Relaxed structures: P63/mmc NiAs(10-10) on C2/m NbAs2(20-1)

4 cells of NiAs(10-10) on 3 of NbAs2(20-1), with [2-423] along [132]; the film is strained by +2.1% and −4.6% in the plane and +1.7% along its normal. The learned potential PET-MAD placed the film on the substrate, for up to three pairs of terminations. DFT then relaxed up to 6 Å on each side of the interface, with the rest of the substrate held and the rest of the film rigid, and the same atoms of each slab alone.

The interface (68 As, 18 Nb and 32 Ni atoms), relaxed in r2SCAN+rVV10:
118
Lattice="-5.1067 -6.8586 0 5.1067 -6.8586 0 0 0 38.4" pbc="T T F"
As -3.401 -7.531 6.674
As 0.003 -7.531 6.674
As 3.408 -7.531 6.674
As 0.004 -11.342 6.87
As -1.698 -4.484 6.87
As 1.706 -4.484 6.87
Nb -1.702 -9.426 7.469
Nb 1.702 -9.426 7.469
Nb 0 -2.567 7.469
Nb 0.001 -13.441 8.558
Nb -1.701 -6.582 8.558
Nb 1.703 -6.582 8.558
As -3.405 -4.616 9.13
As 0 -4.616 9.13
As 3.404 -4.616 9.13
As -3.402 -8.582 9.38
As 0.002 -8.582 9.38
As 3.407 -8.582 9.38
As -1.702 -6.867 11.261
As 1.702 -6.867 11.261
As 0 -0.009 11.261
As -1.702 -10.802 11.484
As 1.702 -10.802 11.484
As 0 -3.943 11.484
Nb -3.405 -8.842 12.083
Nb 0 -8.842 12.083
Nb 3.405 -8.842 12.083
Nb -3.405 -6.012 13.183
Nb 0 -6.012 13.183
Nb 3.405 -6.012 13.183
As 0 -10.911 13.783
As -1.702 -4.052 13.783
As 1.702 -4.052 13.783
As -1.702 -7.981 14.006
As 1.708 -7.979 14.006
As -0.001 -1.111 14.008
As -3.365 -6.282 15.9
As 0.008 -6.31 15.896
As 3.399 -6.284 15.921
As 0.013 -10.199 16.119
As -1.696 -3.366 16.135
As 1.705 -3.379 16.16
Nb -1.733 -8.309 16.724
Nb 1.759 -8.287 16.726
Nb 0.009 -1.348 16.723
Nb 0.028 -12.238 17.759
Nb -1.67 -5.434 17.811
Nb 1.653 -5.426 17.881
As -0.018 -3.41 18.306
As -0.004 -7.485 18.438
As 1.792 -10.395 18.643
As -1.726 -10.422 18.699
As -3.361 -7.292 18.696
As 3.422 -7.258 18.727
As 0.106 -12.267 20.349
As 0.683 -5.461 20.513
As 0.033 -2.321 20.526
As 0.052 -8.644 20.576
Ni -1.148 -10.501 21.242
Ni 1.466 -10.423 21.161
Ni -3.689 -7.36 21.153
Ni 3.99 -7.277 21.185
Ni -1.035 -6.797 21.591
Ni -1.017 -4.147 21.604
Ni 1.514 -7.313 21.727
Ni 1.5 -3.601 21.73
As -2.756 -5.465 22.31
As 2.92 -9.03 22.413
As -2.222 -8.736 22.427
As 2.855 -5.465 22.368
As 0.161 -10.567 23.373
As 0.157 -0.349 23.35
As 0.177 -7.163 23.582
As 0.183 -3.751 23.59
Ni -1.077 -8.881 24.545
Ni 1.487 -8.904 24.46
Ni -3.679 -5.46 24.471
Ni -1.133 -5.454 24.462
Ni 1.489 -5.459 24.518
Ni 4.026 -5.463 24.473
Ni -1.079 -2.03 24.538
Ni 1.485 -2.003 24.465
As -2.368 -7.171 25.58
As 2.738 -7.171 25.58
As -2.368 -3.742 25.58
As 2.738 -3.742 25.58
As 0.184 -12.316 26.554
As 0.184 -8.886 26.554
As 0.184 -5.457 26.554
As 0.184 -2.028 26.554
Ni -1.085 -10.601 27.638
Ni 1.453 -10.601 27.638
Ni -3.654 -7.171 27.638
Ni -1.085 -7.171 27.638
Ni 1.453 -7.171 27.638
Ni 4.022 -7.171 27.638
Ni -1.085 -3.742 27.638
Ni 1.453 -3.742 27.638
As -2.369 -8.887 28.659
As 2.737 -8.887 28.659
As -2.369 -5.457 28.659
As 2.737 -5.457 28.659
As 0.183 -10.601 29.769
As 0.184 -7.172 29.769
As 0.184 -3.743 29.769
As 0.184 -0.314 29.769
Ni -1.144 -8.885 30.638
Ni 1.509 -8.887 30.639
Ni -3.598 -5.458 30.639
Ni -1.144 -5.455 30.638
Ni 1.509 -5.458 30.639
Ni 3.963 -5.455 30.638
Ni -1.144 -2.026 30.638
Ni 1.509 -2.029 30.639
As -2.37 -7.171 31.776
As 2.736 -7.171 31.776
As -2.37 -3.742 31.776
As 2.736 -3.742 31.776

The strained slab of P63/mmc NiAs(10-10) alone (32 As and 32 Ni atoms), relaxed in r2SCAN+rVV10:
64
Lattice="-5.1067 -6.8586 0 5.1067 -6.8586 0 0 0 25.6" pbc="T T F"
As 0.537 -12.328 7.096
As -0.112 -8.899 7.095
As 0.537 -5.47 7.096
As -0.111 -2.04 7.095
Ni -1.006 -10.913 8.229
Ni 1.431 -10.314 8.229
Ni -3.675 -7.483 8.229
Ni 1.432 -7.483 8.229
Ni -1.006 -6.885 8.229
Ni 4.101 -6.885 8.229
Ni -1.006 -4.054 8.229
Ni 1.432 -3.456 8.229
As -2.035 -8.899 9.025
As 3.072 -8.899 9.025
As -2.646 -5.47 9.026
As 2.461 -5.47 9.027
As 0.213 -10.614 10.22
As 0.212 -7.184 10.221
As 0.213 -3.755 10.221
As 0.213 -0.326 10.22
Ni -1.062 -8.9 11.241
Ni 1.495 -8.899 11.212
Ni -3.62 -5.47 11.242
Ni -1.071 -5.47 11.211
Ni 1.487 -5.47 11.243
Ni 4.036 -5.47 11.21
Ni -1.062 -2.041 11.241
Ni 1.495 -2.04 11.212
As -2.341 -7.184 12.297
As 2.766 -7.184 12.297
As -2.341 -3.755 12.297
As 2.766 -3.755 12.297
As 0.212 -12.329 13.271
As 0.212 -8.899 13.271
As 0.212 -5.47 13.271
As 0.212 -2.041 13.271
Ni -1.057 -10.614 14.356
Ni 1.481 -10.614 14.355
Ni -3.626 -7.184 14.355
Ni -1.057 -7.185 14.356
Ni 1.481 -7.184 14.355
Ni 4.049 -7.185 14.356
Ni -1.057 -3.755 14.356
Ni 1.481 -3.755 14.355
As -2.342 -8.9 15.377
As 2.765 -8.9 15.377
As -2.342 -5.47 15.377
As 2.765 -5.47 15.377
As 0.211 -10.615 16.487
As 0.211 -7.185 16.487
As 0.211 -3.756 16.487
As 0.211 -0.327 16.487
Ni -3.57 -8.901 17.357
Ni -1.116 -8.898 17.356
Ni 1.537 -8.901 17.357
Ni -3.57 -5.471 17.357
Ni -1.116 -5.469 17.356
Ni 1.537 -5.471 17.357
Ni 3.991 -5.469 17.356
Ni -1.116 -2.039 17.356
As -2.343 -7.184 18.493
As 2.764 -7.184 18.493
As -2.343 -3.755 18.493
As 2.764 -3.755 18.493
